Relaxed structures from a DFT study of interstitial Zr inside the layer in free-standing monolayer 1T-ZrSe2

They can include metastable forms and reference structures, such as a clean host or a free molecule. Learned potentials proposed many of the starting structures, and made any amorphous part.

A slab (Se72Zr37, charge +2, net moment 2 μB), relaxed in HSE06:
109
Lattice="22.7534 0 0 -11.3767 19.705 0 0 0 19" pbc="T T F"
Se 20.485 1.456 7.505
Se 11.504 17.008 7.504
Se 7.708 17.586 7.744
Se 16.915 1.221 7.813
Se -0.001 10.93 7.818
Se 3.84 10.907 7.847
Se 9.514 14.037 7.815
Se -1.911 14.238 7.818
Se 1.909 14.239 7.764
Se 5.745 14.186 7.779
Se -0.01 17.577 7.846
Se 3.782 17.587 7.778
Se 13.233 1.165 7.946
Se 1.922 7.631 7.917
Se -1.908 7.656 7.882
Se -3.822 10.931 7.866
Se 7.624 10.877 7.948
Se -5.701 14.225 7.883
Se -3.806 17.554 7.917
Se 9.459 1.155 8.007
Se 0.077 4.331 8.032
Se 15.108 4.409 7.999
Se 18.913 4.442 7.967
Se 5.728 7.614 8.008
Se 13.225 7.636 8.042
Se 17.005 7.661 7.963
Se 11.371 10.881 8.001
Se 15.136 10.897 7.965
Se 13.302 14.158 7.97
Se -7.586 17.604 8.033
Se 5.63 1.113 8.141
Se 3.778 4.317 8.141
Se 11.326 4.388 8.083
Se 9.462 7.615 8.084
Se 7.519 4.341 8.15
Zr 10.777 19.354 8.217
Se 1.695 0.977 8.463
Zr 18.759 0.125 9.228
Zr 9.485 16.181 9.23
Zr 5.686 16.42 9.216
Zr 0.009 13.142 9.333
Zr 3.791 13.145 9.324
Zr 1.902 16.416 9.324
Zr -1.914 9.881 9.416
Zr 1.895 9.886 9.388
Zr -3.776 13.107 9.417
Zr -1.867 16.403 9.388
Zr 11.378 0 9.501
Zr 15.102 0.022 9.454
Zr -1.904 3.298 9.498
Zr 17.008 3.376 9.524
Zr -3.808 6.595 9.498
Zr 3.808 6.638 9.547
Zr -0.051 6.664 9.473
Zr -5.689 9.854 9.5
Zr 5.688 9.852 9.502
Zr 11.429 13.042 9.527
Zr -7.571 13.113 9.5
Zr 7.568 13.066 9.456
Zr -5.631 16.328 9.474
Zr -9.475 16.412 9.501
Zr -3.722 19.684 9.545
Zr 13.245 3.303 9.612
Zr 15.153 6.598 9.582
Zr 9.482 9.82 9.614
Zr 13.29 9.824 9.583
Zr 9.474 3.29 9.678
Zr 7.586 6.56 9.679
Zr 11.368 6.563 9.667
Zr 5.69 3.285 9.785
Zr 1.891 3.523 9.771
Zr -7.378 19.58 9.77
Se 9.687 18.727 10.534
Zr 0.607 0.347 10.779
Se 1.914 12.089 10.918
Se 0.051 15.318 10.918
Se 3.858 15.364 10.852
Se 7.599 15.388 10.861
Se 5.75 18.593 10.859
Se 18.964 2.101 10.966
Se -1.927 5.547 11.028
Se -3.76 8.808 11.034
Se 0.004 8.824 10.999
Se -5.628 12.045 11.035
Se -1.849 12.069 10.958
Se 5.648 12.091 10.995
Se -7.535 15.264 11.031
Se -3.731 15.297 11
Se 11.301 15.373 10.968
Se 1.92 18.552 10.993
Se 15.185 2.152 11.082
Se 17.078 5.481 11.115
Se 3.752 8.828 11.055
Se 15.199 8.775 11.133
Se 9.456 12.074 11.084
Se 13.286 12.05 11.117
Se -1.854 18.541 11.054
Se 7.595 2.118 11.223
Se 11.389 2.129 11.155
Se 5.631 5.518 11.224
Se 9.468 5.466 11.238
Se 13.289 5.467 11.182
Se 1.861 5.667 11.186
Se 7.537 8.798 11.156
Se 11.379 8.775 11.183
Se -5.536 18.485 11.186
Se 3.667 2.117 11.256
Se -0.128 2.693 11.491
Se -9.103 18.247 11.496

A slab (Se72Zr37, charge +1, net moment 1 μB), relaxed in HSE06:
109
Lattice="22.7534 0 0 -11.3767 19.705 0 0 0 19" pbc="T T F"
Se 20.496 1.47 7.514
Se 11.521 17.015 7.516
Se 7.673 17.566 7.723
Se 16.933 1.223 7.822
Se 0.011 10.941 7.825
Se 9.526 14.053 7.824
Se -1.896 14.244 7.825
Se 1.918 14.244 7.79
Se 5.742 14.191 7.79
Se 3.784 17.581 7.79
Se 13.237 1.154 7.938
Se 1.922 7.637 7.913
Se -1.911 7.67 7.889
Se 16.996 7.667 7.948
Se -3.816 10.934 7.873
Se 3.835 10.916 7.86
Se 7.618 10.886 7.939
Se 15.137 10.887 7.95
Se -5.69 14.215 7.89
Se -3.802 17.551 7.914
Se -0.006 17.569 7.86
Se 9.455 1.14 8.001
Se 0.062 4.339 8.045
Se 15.114 4.412 7.993
Se 18.896 4.474 7.951
Se 5.715 7.618 8.001
Se 13.227 7.637 8.031
Se 11.378 10.884 7.995
Se 13.323 14.127 7.954
Se -7.588 17.589 8.046
Se 5.61 1.101 8.136
Se 3.759 4.308 8.136
Se 7.52 4.342 8.125
Se 11.328 4.383 8.054
Se 9.459 7.619 8.054
Zr 10.793 19.367 8.167
Se 1.657 0.956 8.496
Zr 18.808 0.112 9.212
Zr 9.501 16.232 9.214
Zr 5.702 16.429 9.249
Zr -1.895 9.893 9.412
Zr 1.907 9.892 9.411
Zr -3.756 13.117 9.413
Zr 0.019 13.148 9.359
Zr 3.799 13.15 9.351
Zr -1.857 16.41 9.412
Zr 1.911 16.42 9.351
Zr 11.377 0 9.501
Zr 15.119 0.013 9.45
Zr -1.981 3.432 9.499
Zr 16.987 3.36 9.535
Zr -3.839 6.65 9.498
Zr -0.027 6.675 9.463
Zr -5.688 9.852 9.5
Zr 5.688 9.852 9.501
Zr 11.403 13.031 9.538
Zr -7.537 13.055 9.501
Zr 7.571 13.087 9.451
Zr -9.396 16.273 9.501
Zr -5.61 16.344 9.464
Zr 13.234 3.294 9.589
Zr 3.805 6.619 9.551
Zr 11.357 6.557 9.642
Zr 15.133 6.588 9.587
Zr 9.47 9.814 9.59
Zr 13.272 9.812 9.588
Zr -3.742 19.691 9.551
Zr 9.465 3.285 9.651
Zr 7.577 6.555 9.651
Zr 5.674 3.276 9.754
Zr 1.875 3.473 9.787
Zr -7.431 19.592 9.788
Se 9.72 18.749 10.506
Zr 0.585 0.338 10.835
Se 1.917 12.086 10.948
Se 0.049 15.322 10.948
Se 3.856 15.363 10.878
Se 7.618 15.397 10.866
Se 5.767 18.605 10.866
Se 18.965 2.116 10.954
Se -1.947 5.577 11.046
Se -3.761 8.818 11.05
Se -0.003 8.821 11.006
Se -1.851 12.067 10.969
Se 5.662 12.087 11.001
Se -7.52 15.23 11.048
Se -3.738 15.292 11.007
Se 11.315 15.366 10.956
Se 1.922 18.565 11.001
Se 11.383 2.137 11.142
Se 15.179 2.155 11.087
Se 17.067 5.49 11.109
Se 3.758 8.819 11.063
Se 7.542 8.789 11.142
Se 15.193 8.771 11.127
Se -5.62 12.038 11.051
Se 13.288 12.035 11.111
Se 9.455 12.068 11.089
Se -1.86 18.55 11.064
Se 7.592 2.123 11.212
Se 5.635 5.514 11.212
Se 9.46 5.461 11.212
Se 13.273 5.461 11.175
Se 1.85 5.652 11.178
Se 11.366 8.764 11.176
Se -5.556 18.482 11.179
Se 3.702 2.138 11.278
Se -0.145 2.691 11.485
Se -9.119 18.234 11.486

A slab (Se72Zr37, charge +1, net moment 1 μB), relaxed in HSE06:
109
Lattice="22.7534 0 0 -11.3767 19.705 0 0 0 19" pbc="T T F"
Se 20.479 1.448 7.481
Se 11.495 17.014 7.486
Se 7.62 17.536 7.678
Se 16.917 1.207 7.785
Se 9.505 14.048 7.788
Se 1.895 14.231 7.8
Se 5.716 14.172 7.779
Se 3.754 17.569 7.778
Se 13.224 1.151 7.929
Se -1.888 7.654 7.911
Se -3.81 10.938 7.893
Se -0.001 10.93 7.859
Se 3.821 10.904 7.87
Se 7.609 10.878 7.93
Se -5.693 14.243 7.914
Se -1.912 14.24 7.86
Se -0.024 17.562 7.87
Se 9.45 1.139 8.01
Se 11.333 4.385 8.048
Se 15.12 4.407 7.967
Se 18.938 4.438 7.955
Se 1.919 7.626 7.95
Se 5.712 7.615 8.01
Se 9.464 7.623 8.049
Se 13.236 7.643 8.01
Se 17.023 7.665 7.956
Se 11.376 10.892 7.97
Se 15.149 10.911 7.958
Se 13.313 14.182 7.959
Se -3.813 17.554 7.952
Se 0.105 4.326 8.061
Se 7.528 4.347 8.132
Se -7.578 17.632 8.064
Se 5.625 1.115 8.17
Se 3.778 4.314 8.169
Zr 10.85 19.404 8.179
Se 1.722 0.993 8.532
Zr 18.81 0.089 9.176
Zr 9.482 16.246 9.177
Zr 5.691 16.423 9.22
Zr 15.122 0.012 9.428
Zr 1.898 9.877 9.431
Zr 0.003 13.138 9.38
Zr 3.791 13.145 9.356
Zr 7.571 13.091 9.43
Zr -1.874 16.41 9.432
Zr 1.902 16.415 9.356
Zr 11.377 0.001 9.502
Zr -1.887 3.269 9.499
Zr 17.023 3.347 9.486
Zr -3.796 6.575 9.499
Zr -0.033 6.637 9.513
Zr -5.688 9.852 9.501
Zr -1.911 9.869 9.45
Zr 5.689 9.853 9.502
Zr -7.58 13.129 9.503
Zr -3.784 13.115 9.452
Zr 11.41 13.069 9.49
Zr -9.488 16.435 9.502
Zr -5.646 16.358 9.516
Zr 9.475 3.291 9.648
Zr 13.251 3.296 9.572
Zr 3.806 6.615 9.575
Zr 7.587 6.56 9.648
Zr 11.374 6.567 9.624
Zr 15.162 6.59 9.551
Zr 9.479 9.828 9.573
Zr 13.288 9.836 9.553
Zr -3.744 19.693 9.576
Zr 5.686 3.283 9.785
Zr 1.895 3.46 9.825
Zr -7.432 19.616 9.827
Se 9.656 18.714 10.47
Zr 0.527 0.306 10.824
Se 7.6 15.393 10.835
Se 5.753 18.591 10.834
Se 18.956 2.073 10.938
Se 3.849 15.359 10.873
Se 11.273 15.381 10.941
Se -1.935 5.523 11.043
Se -3.772 8.794 11.044
Se 0.001 8.814 11.033
Se -5.646 12.04 11.046
Se -1.859 12.063 10.993
Se 1.913 12.083 10.955
Se 5.666 12.091 10.995
Se -7.561 15.267 11.046
Se -3.743 15.299 11.036
Se 0.044 15.32 10.956
Se 1.928 18.567 10.995
Se 11.402 2.144 11.134
Se 15.191 2.153 11.051
Se 13.29 5.466 11.143
Se 17.071 5.462 11.088
Se 3.768 8.828 11.074
Se 7.557 8.802 11.135
Se 11.379 8.776 11.145
Se 15.188 8.768 11.11
Se 9.459 12.08 11.053
Se 13.266 12.052 11.091
Se -1.847 18.555 11.075
Se 7.623 2.137 11.226
Se 5.661 5.534 11.226
Se 9.482 5.475 11.204
Se 1.872 5.658 11.215
Se -5.541 18.498 11.217
Se 3.756 2.169 11.325
Se -0.118 2.695 11.518
Se -9.103 18.257 11.519

A slab (Se72Zr37, charge +1, net moment 3 μB), relaxed in HSE06:
109
Lattice="22.7534 0 0 -11.3767 19.705 0 0 0 19" pbc="T T F"
Se 20.484 1.453 7.507
Se 11.501 17.012 7.508
Se 16.916 1.216 7.819
Se 0 10.935 7.828
Se 9.512 14.042 7.821
Se -1.907 14.238 7.829
Se 1.911 14.24 7.786
Se 5.74 14.192 7.792
Se 3.785 17.58 7.791
Se 7.701 17.583 7.757
Se 13.235 1.158 7.94
Se 1.921 7.638 7.915
Se -1.906 7.661 7.887
Se -3.816 10.934 7.876
Se 3.838 10.915 7.858
Se 7.621 10.883 7.94
Se -5.695 14.224 7.89
Se -3.802 17.549 7.917
Se -0.006 17.571 7.859
Se 9.464 1.149 8
Se 0.075 4.337 8.032
Se 15.114 4.409 7.993
Se 18.913 4.443 7.962
Se 5.727 7.621 8
Se 13.23 7.639 8.029
Se 17.01 7.664 7.957
Se 11.375 10.886 7.994
Se 15.141 10.9 7.959
Se 13.305 14.158 7.966
Se -7.583 17.6 8.033
Se 5.63 1.107 8.12
Se 3.774 4.321 8.12
Se 7.524 4.344 8.128
Se 11.33 4.386 8.061
Se 9.463 7.62 8.062
Zr 10.77 19.353 8.229
Se 1.695 0.979 8.45
Zr 18.753 0.118 9.238
Zr 9.477 16.181 9.24
Zr 5.68 16.416 9.248
Zr 3.79 13.143 9.346
Zr 1.9 16.416 9.346
Zr -1.911 9.882 9.429
Zr 1.894 9.886 9.402
Zr -3.774 13.108 9.43
Zr 0.011 13.143 9.356
Zr -1.868 16.403 9.403
Zr 11.378 0 9.503
Zr 15.098 0.021 9.461
Zr -1.904 3.299 9.499
Zr 17.01 3.374 9.525
Zr -3.807 6.593 9.499
Zr 3.81 6.642 9.543
Zr -0.05 6.662 9.474
Zr -5.688 9.853 9.501
Zr 5.688 9.853 9.503
Zr 11.427 13.044 9.528
Zr -7.57 13.112 9.502
Zr 7.566 13.064 9.461
Zr -5.632 16.33 9.476
Zr -9.472 16.407 9.502
Zr -3.719 19.684 9.543
Zr 13.246 3.302 9.601
Zr 11.366 6.563 9.648
Zr 15.152 6.596 9.572
Zr 9.483 9.821 9.602
Zr 13.289 9.824 9.573
Zr 9.477 3.289 9.659
Zr 7.587 6.563 9.659
Zr 5.697 3.289 9.756
Zr 1.899 3.525 9.763
Zr -7.375 19.586 9.762
Se 9.685 18.728 10.547
Zr 0.61 0.353 10.767
Se 1.913 12.085 10.943
Se 0.046 15.319 10.944
Se 3.853 15.361 10.877
Se 7.604 15.384 10.883
Se 5.749 18.599 10.883
Se 18.961 2.105 10.968
Se -1.928 5.547 11.036
Se -3.765 8.805 11.043
Se 0.001 8.819 11.008
Se -5.633 12.042 11.045
Se -1.854 12.066 10.973
Se 5.65 12.085 11.005
Se -7.536 15.262 11.039
Se -3.738 15.296 11.01
Se 11.302 15.369 10.97
Se 1.914 18.557 11.005
Se 11.384 2.135 11.146
Se 15.18 2.157 11.087
Se 17.073 5.481 11.112
Se 3.756 8.822 11.064
Se 7.54 8.791 11.146
Se 15.193 8.771 11.126
Se 13.283 12.045 11.114
Se 9.457 12.068 11.088
Se -1.858 18.547 11.064
Se 3.673 2.121 11.245
Se 7.592 2.125 11.213
Se 5.636 5.512 11.212
Se 9.467 5.466 11.218
Se 13.285 5.468 11.174
Se 1.865 5.665 11.182
Se 11.378 8.771 11.175
Se -5.539 18.489 11.182
Se -0.124 2.693 11.492
Se -9.106 18.252 11.493

A slab (Se72Zr37), relaxed in HSE06:
109
Lattice="22.7534 0 0 -11.3767 19.705 0 0 0 19" pbc="T T F"
Se 20.497 1.469 7.516
Se 11.521 17.016 7.517
Se 7.672 17.566 7.731
Se 16.935 1.219 7.823
Se 0.011 10.943 7.83
Se 9.523 14.057 7.825
Se -1.894 14.243 7.83
Se 1.917 14.244 7.802
Se 5.738 14.195 7.794
Se 3.786 17.577 7.793
Se 13.238 1.151 7.929
Se 18.896 4.477 7.944
Se 1.921 7.641 7.912
Se -1.908 7.675 7.893
Se 17.001 7.67 7.94
Se -3.811 10.937 7.88
Se 3.834 10.92 7.867
Se 7.616 10.89 7.931
Se 15.142 10.889 7.941
Se 13.325 14.127 7.947
Se -5.684 14.216 7.895
Se -3.799 17.548 7.913
Se -0.003 17.565 7.867
Se 9.458 1.138 7.996
Se 0.061 4.346 8.046
Se 11.329 4.381 8.035
Se 15.118 4.414 7.985
Se 5.714 7.623 7.996
Se 9.459 7.621 8.036
Se 13.231 7.64 8.02
Se 11.381 10.886 7.987
Se -7.583 17.585 8.047
Se 5.611 1.098 8.122
Se 3.756 4.311 8.122
Se 7.523 4.344 8.112
Zr 10.787 19.365 8.177
Se 1.658 0.957 8.486
Zr 18.802 0.108 9.219
Zr 9.494 16.23 9.22
Zr 5.695 16.425 9.265
Zr -1.895 9.894 9.423
Zr 1.904 9.891 9.421
Zr -3.756 13.117 9.424
Zr 0.018 13.147 9.374
Zr 3.796 13.147 9.362
Zr -1.86 16.409 9.421
Zr 1.906 16.419 9.361
Zr 11.377 0 9.5
Zr 15.114 0.015 9.451
Zr -1.984 3.436 9.499
Zr 16.988 3.361 9.532
Zr 3.807 6.623 9.549
Zr -3.841 6.652 9.499
Zr -0.028 6.673 9.467
Zr -5.688 9.853 9.5
Zr 5.688 9.853 9.501
Zr 11.405 13.033 9.534
Zr -7.536 13.054 9.501
Zr 7.57 13.083 9.453
Zr -9.394 16.27 9.501
Zr -5.612 16.344 9.468
Zr -3.738 19.691 9.549
Zr 9.47 3.286 9.639
Zr 13.236 3.297 9.579
Zr 7.581 6.559 9.64
Zr 11.358 6.558 9.627
Zr 15.132 6.588 9.577
Zr 9.473 9.815 9.581
Zr 13.271 9.812 9.578
Zr 5.682 3.281 9.737
Zr 1.882 3.476 9.781
Zr -7.426 19.598 9.781
Se 9.719 18.748 10.516
Zr 0.589 0.341 10.826
Se 3.853 15.362 10.89
Se 7.62 15.395 10.88
Se 5.766 18.608 10.879
Se 18.959 2.121 10.953
Se -0.006 8.819 11.015
Se -1.855 12.066 10.981
Se 1.918 12.084 10.966
Se 5.662 12.083 11.006
Se -3.742 15.291 11.015
Se 0.047 15.324 10.966
Se 11.315 15.36 10.955
Se 1.918 18.568 11.005
Se 11.38 2.141 11.134
Se 15.176 2.158 11.088
Se 17.061 5.489 11.105
Se -1.949 5.579 11.054
Se -3.766 8.816 11.059
Se 3.761 8.816 11.072
Se 7.543 8.785 11.135
Se 15.187 8.768 11.12
Se -5.624 12.035 11.061
Se 13.284 12.03 11.107
Se 9.456 12.064 11.09
Se -7.52 15.228 11.056
Se -1.862 18.554 11.071
Se 7.591 2.128 11.207
Se 5.638 5.51 11.208
Se 9.46 5.462 11.199
Se 13.271 5.462 11.17
Se 1.853 5.649 11.177
Se 11.366 8.762 11.171
Se -5.558 18.486 11.178
Se 3.703 2.139 11.271
Se -0.145 2.69 11.483
Se -9.121 18.235 11.484

A slab (Se72Zr37, net moment 2 μB), relaxed in HSE06:
109
Lattice="22.7534 0 0 -11.3767 19.705 0 0 0 19" pbc="T T F"
Se 20.481 1.445 7.484
Se 11.493 17.012 7.484
Se 7.617 17.534 7.687
Se 16.921 1.204 7.79
Se 9.503 14.051 7.79
Se 1.897 14.232 7.809
Se 5.713 14.176 7.782
Se 3.757 17.565 7.782
Se 13.227 1.147 7.923
Se 18.938 4.441 7.95
Se 1.919 7.63 7.946
Se -1.886 7.657 7.913
Se 17.026 7.666 7.95
Se -3.806 10.94 7.895
Se 0.001 10.932 7.859
Se 3.82 10.908 7.874
Se 7.607 10.881 7.922
Se -5.689 14.244 7.914
Se -1.909 14.24 7.859
Se -3.809 17.552 7.947
Se -0.02 17.559 7.875
Se 9.454 1.138 8.005
Se 11.335 4.385 8.034
Se 15.124 4.408 7.964
Se 5.712 7.619 8.004
Se 9.465 7.624 8.033
Se 13.24 7.644 8.003
Se 11.379 10.894 7.964
Se 15.152 10.912 7.95
Se 13.314 14.18 7.951
Se 0.103 4.33 8.06
Se 7.533 4.349 8.119
Se -7.575 17.629 8.062
Se 5.626 1.112 8.153
Se 3.777 4.316 8.152
Zr 10.848 19.397 8.185
Se 1.722 0.995 8.519
Zr 18.807 0.083 9.182
Zr 9.474 16.243 9.183
Zr 5.684 16.419 9.239
Zr 15.12 0.012 9.431
Zr 1.896 9.876 9.437
Zr 0.004 13.139 9.389
Zr 3.789 13.142 9.364
Zr 7.569 13.087 9.431
Zr -1.876 16.409 9.438
Zr 1.899 16.415 9.365
Zr 11.378 0 9.502
Zr -1.889 3.274 9.5
Zr 17.025 3.347 9.487
Zr -3.797 6.577 9.499
Zr -0.033 6.635 9.512
Zr 15.161 6.59 9.547
Zr 13.287 9.835 9.547
Zr -5.688 9.853 9.5
Zr -1.91 9.87 9.454
Zr 5.689 9.852 9.501
Zr -7.579 13.129 9.501
Zr -3.783 13.116 9.455
Zr 11.411 13.071 9.489
Zr -9.487 16.432 9.501
Zr -5.647 16.358 9.513
Zr 9.479 3.291 9.639
Zr 13.253 3.297 9.565
Zr 3.807 6.618 9.571
Zr 7.589 6.563 9.638
Zr 11.374 6.567 9.613
Zr 9.481 9.829 9.565
Zr -3.741 19.694 9.571
Zr 5.693 3.286 9.765
Zr 1.903 3.461 9.816
Zr -7.427 19.621 9.818
Se 9.657 18.711 10.479
Zr 0.531 0.309 10.811
Se 7.602 15.389 10.849
Se 5.753 18.594 10.849
Se 18.953 2.077 10.939
Se 3.844 15.356 10.885
Se 11.274 15.376 10.94
Se -1.937 5.525 11.05
Se -0.002 8.811 11.037
Se -1.863 12.061 10.998
Se 1.912 12.08 10.969
Se 5.665 12.086 10.998
Se -3.747 15.298 11.038
Se 0.042 15.32 10.969
Se 1.924 18.568 10.998
Se 11.399 2.147 11.128
Se 15.188 2.154 11.055
Se 13.287 5.466 11.142
Se 17.067 5.462 11.087
Se -3.774 8.793 11.05
Se 3.77 8.824 11.08
Se 7.558 8.798 11.128
Se 11.377 8.774 11.142
Se 15.184 8.766 11.106
Se -5.648 12.039 11.051
Se 13.264 12.049 11.088
Se 9.459 12.075 11.055
Se -7.56 15.265 11.051
Se -1.849 18.558 11.08
Se 7.621 2.14 11.221
Se 5.663 5.53 11.221
Se 9.481 5.474 11.194
Se 1.874 5.654 11.211
Se -5.543 18.501 11.212
Se 3.758 2.171 11.314
Se -0.115 2.693 11.516
Se -9.104 18.262 11.516

A slab (Se72Zr37, net moment 4 μB), relaxed in HSE06:
109
Lattice="22.7534 0 0 -11.3767 19.705 0 0 0 19" pbc="T T F"
Se 20.487 1.45 7.508
Se 11.5 17.013 7.507
Se 16.917 1.214 7.81
Se 0.004 10.937 7.834
Se 9.51 14.043 7.812
Se -1.903 14.239 7.834
Se 1.911 14.239 7.783
Se 5.735 14.196 7.795
Se 3.786 17.572 7.794
Se 7.698 17.58 7.762
Se 13.233 1.153 7.929
Se 1.919 7.642 7.921
Se -1.904 7.663 7.884
Se -3.815 10.935 7.876
Se 3.83 10.917 7.862
Se 7.615 10.882 7.93
Se -5.692 14.225 7.885
Se -3.799 17.545 7.921
Se -0.007 17.563 7.861
Se 9.463 1.144 7.982
Se 0.071 4.342 8.032
Se 11.33 4.382 8.044
Se 15.114 4.41 7.982
Se 18.917 4.446 7.96
Se 5.721 7.622 7.983
Se 9.46 7.622 8.045
Se 13.23 7.639 8.009
Se 17.012 7.665 7.954
Se 11.376 10.885 7.984
Se 15.144 10.901 7.955
Se 13.308 14.159 7.962
Se -7.58 17.594 8.033
Se 5.632 1.103 8.112
Se 3.77 4.324 8.111
Se 7.522 4.343 8.114
Zr 10.764 19.347 8.241
Se 1.697 0.978 8.441
Zr 18.746 0.121 9.241
Zr 9.476 16.172 9.243
Zr 5.681 16.417 9.262
Zr -1.907 9.889 9.431
Zr 1.899 9.889 9.409
Zr -3.765 13.109 9.432
Zr 0.017 13.146 9.366
Zr 3.791 13.144 9.356
Zr -1.863 16.405 9.409
Zr 1.903 16.415 9.355
Zr 11.378 0 9.499
Zr 15.09 0.017 9.454
Zr -1.908 3.306 9.499
Zr 17.002 3.376 9.517
Zr -3.81 6.599 9.498
Zr 3.817 6.646 9.545
Zr -0.048 6.67 9.479
Zr -5.689 9.854 9.498
Zr 5.688 9.852 9.501
Zr 11.425 13.036 9.52
Zr -7.568 13.109 9.5
Zr 7.558 13.058 9.456
Zr -5.624 16.328 9.481
Zr -9.47 16.403 9.501
Zr -3.71 19.688 9.544
Zr 9.475 3.289 9.644
Zr 13.24 3.3 9.589
Zr 7.586 6.561 9.644
Zr 11.36 6.559 9.633
Zr 15.143 6.596 9.565
Zr 9.478 9.816 9.59
Zr 13.284 9.816 9.566
Zr 5.695 3.288 9.738
Zr 1.9 3.532 9.757
Zr -7.366 19.583 9.757
Se 9.685 18.727 10.556
Zr 0.619 0.355 10.755
Se 3.854 15.362 10.887
Se 7.606 15.38 10.889
Se 5.748 18.603 10.887
Se 18.957 2.111 10.965
Se -1.933 5.546 11.036
Se -3.767 8.804 11.042
Se 0 8.821 11.015
Se -5.635 12.04 11.043
Se -1.854 12.066 10.989
Se 1.916 12.083 10.955
Se 5.655 12.083 11.018
Se -7.539 15.259 11.039
Se -3.737 15.294 11.016
Se 0.046 15.323 10.955
Se 11.306 15.362 10.967
Se 1.915 18.562 11.016
Se 11.385 2.142 11.137
Se 15.177 2.16 11.077
Se 17.069 5.481 11.112
Se 3.761 8.823 11.071
Se 7.547 8.787 11.138
Se 15.192 8.771 11.121
Se 13.281 12.042 11.114
Se 9.459 12.062 11.079
Se -1.854 18.551 11.069
Se 3.677 2.123 11.238
Se 7.592 2.132 11.205
Se 5.642 5.508 11.205
Se 9.467 5.466 11.216
Se 13.281 5.466 11.163
Se 1.866 5.663 11.188
Se 11.374 8.768 11.165
Se -5.538 18.491 11.188
Se -0.123 2.689 11.49
Se -9.106 18.254 11.493

A slab (Se72Zr37, charge -1, net moment 3 μB), relaxed in r2SCAN+rVV10:
109
Lattice="22.7573 0 0 -11.3786 19.7084 0 0 0 19" pbc="T T F"
Se 20.5 1.445 7.475
Se 11.5 17.021 7.472
Se 7.629 17.542 7.671
Se 16.926 1.209 7.771
Se 0 10.932 7.839
Se 9.506 14.055 7.777
Se -1.911 14.243 7.838
Se 1.896 14.233 7.781
Se 5.717 14.178 7.759
Se 3.758 17.571 7.757
Se 13.225 1.151 7.905
Se 18.937 4.449 7.937
Se 1.918 7.629 7.939
Se -1.889 7.66 7.903
Se 17.024 7.668 7.942
Se -3.81 10.941 7.882
Se 3.819 10.905 7.855
Se 7.607 10.878 7.909
Se 15.151 10.912 7.943
Se -5.691 14.246 7.904
Se 13.32 14.178 7.94
Se -3.813 17.556 7.939
Se -0.024 17.563 7.853
Se 9.451 1.139 7.997
Se 11.332 4.385 8.029
Se 15.121 4.412 7.953
Se 5.711 7.615 7.998
Se 9.462 7.622 8.03
Se 13.236 7.643 7.999
Se 11.38 10.889 7.955
Se 0.099 4.337 8.055
Se 3.777 4.314 8.15
Se 7.532 4.349 8.119
Se -7.574 17.629 8.059
Se 5.627 1.113 8.15
Zr 10.849 19.394 8.184
Se 1.725 0.99 8.504
Zr 18.804 0.087 9.175
Zr 9.477 16.243 9.183
Zr 5.689 16.424 9.22
Zr 3.794 13.148 9.346
Zr 1.904 16.421 9.346
Zr 15.119 0.014 9.415
Zr -1.902 9.882 9.442
Zr 1.904 9.886 9.427
Zr -3.773 13.122 9.442
Zr 0.013 13.147 9.371
Zr 7.571 13.086 9.42
Zr -1.865 16.414 9.425
Zr 11.381 0.002 9.493
Zr -1.901 3.298 9.491
Zr 17.018 3.35 9.479
Zr -3.802 6.589 9.494
Zr -0.028 6.647 9.509
Zr 15.154 6.59 9.547
Zr 13.284 9.832 9.548
Zr -5.689 9.859 9.494
Zr 5.691 9.856 9.496
Zr -7.578 13.131 9.495
Zr 11.41 13.065 9.48
Zr -9.479 16.425 9.498
Zr -5.636 16.362 9.512
Zr 9.478 3.29 9.643
Zr 13.247 3.296 9.562
Zr 3.811 6.623 9.572
Zr 7.588 6.563 9.645
Zr 11.369 6.565 9.62
Zr 9.478 9.825 9.566
Zr -3.735 19.697 9.573
Zr 5.694 3.288 9.771
Zr 1.903 3.465 9.813
Zr -7.419 19.624 9.818
Se 9.66 18.718 10.487
Zr 0.544 0.3 10.81
Se 7.602 15.394 10.843
Se 5.755 18.598 10.84
Se 18.958 2.084 10.93
Se 3.85 15.363 10.87
Se 11.284 15.374 10.937
Se 15.196 2.155 11.05
Se -1.939 5.533 11.049
Se -3.77 8.8 11.047
Se 0 8.822 11.036
Se -5.642 12.044 11.047
Se -1.855 12.069 10.991
Se 1.92 12.09 10.961
Se 5.67 12.095 10.994
Se -3.736 15.299 11.036
Se 0.052 15.327 10.96
Se 1.933 18.573 10.991
Se 11.408 2.147 11.135
Se 17.073 5.467 11.086
Se 3.774 8.832 11.083
Se 7.563 8.805 11.137
Se 15.192 8.771 11.107
Se 9.464 12.082 11.053
Se 13.271 12.053 11.087
Se -7.553 15.264 11.053
Se -1.839 18.561 11.082
Se 7.626 2.14 11.232
Se 5.665 5.533 11.232
Se 9.487 5.477 11.208
Se 13.294 5.468 11.15
Se 1.873 5.655 11.216
Se 11.382 8.779 11.152
Se -5.538 18.503 11.22
Se 3.756 2.168 11.32
Se -0.121 2.676 11.511
Se -9.103 18.261 11.528
